Relaxed structures: PdSe2

In PdSe2, one Pd atom in 8 was replaced by Li, Al or Cr. All runs used one cell of 24 atoms, in which the atoms and the lattice relaxed.

PdSe2 (Pa-3), relaxed in vdW-DF3-opt2 (Quantum ESPRESSO):
{"group": "Pa-3", "cell": {"a": 6.225}, "sites": [["Pd", "4a", 0, 0, 0], ["Se", "8c", 0.1138, 0.6138, 0.8862]]}

Li substituting for Pd in PdSe2 (Pa-3), 1 in 8, relaxed in r2SCAN (our DFT code):
{"group": "R-3", "cell": {"a": 8.868, "c": 21.504}, "sites": [["Li", "3a", 0, 0, 0], ["Pd", "3b", 0, 0, 0.5], ["Pd", "9d", 0, 0.5, 0.5], ["Pd", "9e", 0, 0.5, 0], ["Se", "6c", 0, 0, 0.1937], ["Se", "6c", 0, 0, 0.3043], ["Se", "18f", 0.0182, 0.7502, 0.0664], ["Se", "18f", 0.0225, 0.7636, 0.5654]]}

Li substituting for Pd in PdSe2 (Pa-3), 1 in 8, relaxed in PBEsol (our DFT code):
{"group": "R-3", "cell": {"a": 8.74, "c": 21.204}, "sites": [["Li", "3a", 0, 0, 0], ["Pd", "3b", 0, 0, 0.5], ["Pd", "9d", 0, 0.5, 0.5], ["Pd", "9e", 0, 0.5, 0], ["Se", "6c", 0, 0, 0.1917], ["Se", "6c", 0, 0, 0.3068], ["Se", "18f", 0.0134, 0.75, 0.0653], ["Se", "18f", 0.0187, 0.7612, 0.5649]]}

Li substituting for Pd in PdSe2 (Pa-3), 1 in 8, relaxed in r2SCAN+rVV10 (our DFT code):
{"group": "R-3", "cell": {"a": 8.818, "c": 21.391}, "sites": [["Li", "3a", 0, 0, 0], ["Pd", "3b", 0, 0, 0.5], ["Pd", "9d", 0, 0.5, 0.5], ["Pd", "9e", 0, 0.5, 0], ["Se", "6c", 0, 0, 0.1934], ["Se", "6c", 0, 0, 0.3049], ["Se", "18f", 0.0173, 0.7511, 0.066], ["Se", "18f", 0.0215, 0.7628, 0.5653]]}

Al substituting for Pd in PdSe2 (Pa-3), 1 in 8, relaxed in r2SCAN (our DFT code):
{"group": "R-3", "cell": {"a": 8.837, "c": 21.612}, "sites": [["Al", "3a", 0, 0, 0], ["Pd", "3b", 0, 0, 0.5], ["Pd", "9d", 0, 0.5, 0.5], ["Pd", "9e", 0, 0.5, 0], ["Se", "6c", 0, 0, 0.1958], ["Se", "6c", 0, 0, 0.3058], ["Se", "18f", 0.0173, 0.756, 0.5647], ["Se", "18f", 0.0206, 0.7612, 0.0644]]}

Al substituting for Pd in PdSe2 (Pa-3), 1 in 8, relaxed in PBEsol (our DFT code):
{"group": "R-3", "cell": {"a": 8.731, "c": 21.236}, "sites": [["Al", "3a", 0, 0, 0], ["Pd", "3b", 0, 0, 0.5], ["Pd", "9d", 0, 0.5, 0.5], ["Pd", "9e", 0, 0.5, 0], ["Se", "6c", 0, 0, 0.1925], ["Se", "6c", 0, 0, 0.308], ["Se", "18f", 0.0127, 0.7551, 0.564], ["Se", "18f", 0.0131, 0.7557, 0.064]]}

Al substituting for Pd in PdSe2 (Pa-3), 1 in 8, relaxed in vdW-DF3-opt2 (Quantum ESPRESSO):
{"group": "R-3", "cell": {"a": 8.826, "c": 21.535}, "sites": [["Al", "3a", 0, 0, 0], ["Pd", "3b", 0, 0, 0.5], ["Pd", "9d", 0, 0.5, 0.5], ["Pd", "9e", 0, 0.5, 0], ["Se", "6c", 0, 0, 0.1934], ["Se", "6c", 0, 0, 0.3074], ["Se", "18f", 0.0137, 0.7553, 0.5642], ["Se", "18f", 0.0147, 0.7573, 0.064]]}

Al substituting for Pd in PdSe2 (Pa-3), 1 in 8, relaxed in r2SCAN+rVV10 (our DFT code):
{"group": "R-3", "cell": {"a": 8.794, "c": 21.498}, "sites": [["Al", "3a", 0, 0, 0], ["Pd", "3b", 0, 0, 0.5], ["Pd", "9d", 0, 0.5, 0.5], ["Pd", "9e", 0, 0.5, 0], ["Se", "6c", 0, 0, 0.1953], ["Se", "6c", 0, 0, 0.3061], ["Se", "18f", 0.0166, 0.7559, 0.5646], ["Se", "18f", 0.0195, 0.7603, 0.0643]]}

Cr substituting for Pd in PdSe2 (Pa-3), 1 in 8, spin-polarized, relaxed in r2SCAN (our DFT code):
{"group": "R-3", "cell": {"a": 8.815, "c": 21.554}, "sites": [["Cr", "3a", 0, 0, 0], ["Pd", "3b", 0, 0, 0.5], ["Pd", "9d", 0, 0.5, 0.5], ["Pd", "9e", 0, 0.5, 0], ["Se", "6c", 0, 0, 0.1953], ["Se", "6c", 0, 0, 0.3058], ["Se", "18f", 0.0163, 0.756, 0.5645], ["Se", "18f", 0.0207, 0.7645, 0.0637]]}

Cr substituting for Pd in PdSe2 (Pa-3), 1 in 8, spin-polarized, relaxed in PBEsol (our DFT code):
{"group": "R-3", "cell": {"a": 8.658, "c": 21.001}, "sites": [["Cr", "3a", 0, 0, 0], ["Pd", "3b", 0, 0, 0.5], ["Pd", "9d", 0, 0.5, 0.5], ["Pd", "9e", 0, 0.5, 0], ["Se", "6c", 0, 0, 0.1918], ["Se", "6c", 0, 0, 0.3076], ["Se", "18f", 0.0047, 0.7509, 0.563], ["Se", "18f", 0.0144, 0.7727, 0.0602]]}

Cr substituting for Pd in PdSe2 (Pa-3), 1 in 8, spin-polarized, relaxed in r2SCAN+rVV10 (our DFT code):
{"group": "R-3", "cell": {"a": 8.77, "c": 21.423}, "sites": [["Cr", "3a", 0, 0, 0], ["Pd", "3b", 0, 0, 0.5], ["Pd", "9d", 0, 0.5, 0.5], ["Pd", "9e", 0, 0.5, 0], ["Se", "6c", 0, 0, 0.1948], ["Se", "6c", 0, 0, 0.3062], ["Se", "18f", 0.0151, 0.7556, 0.5643], ["Se", "18f", 0.0196, 0.7647, 0.0633]]}
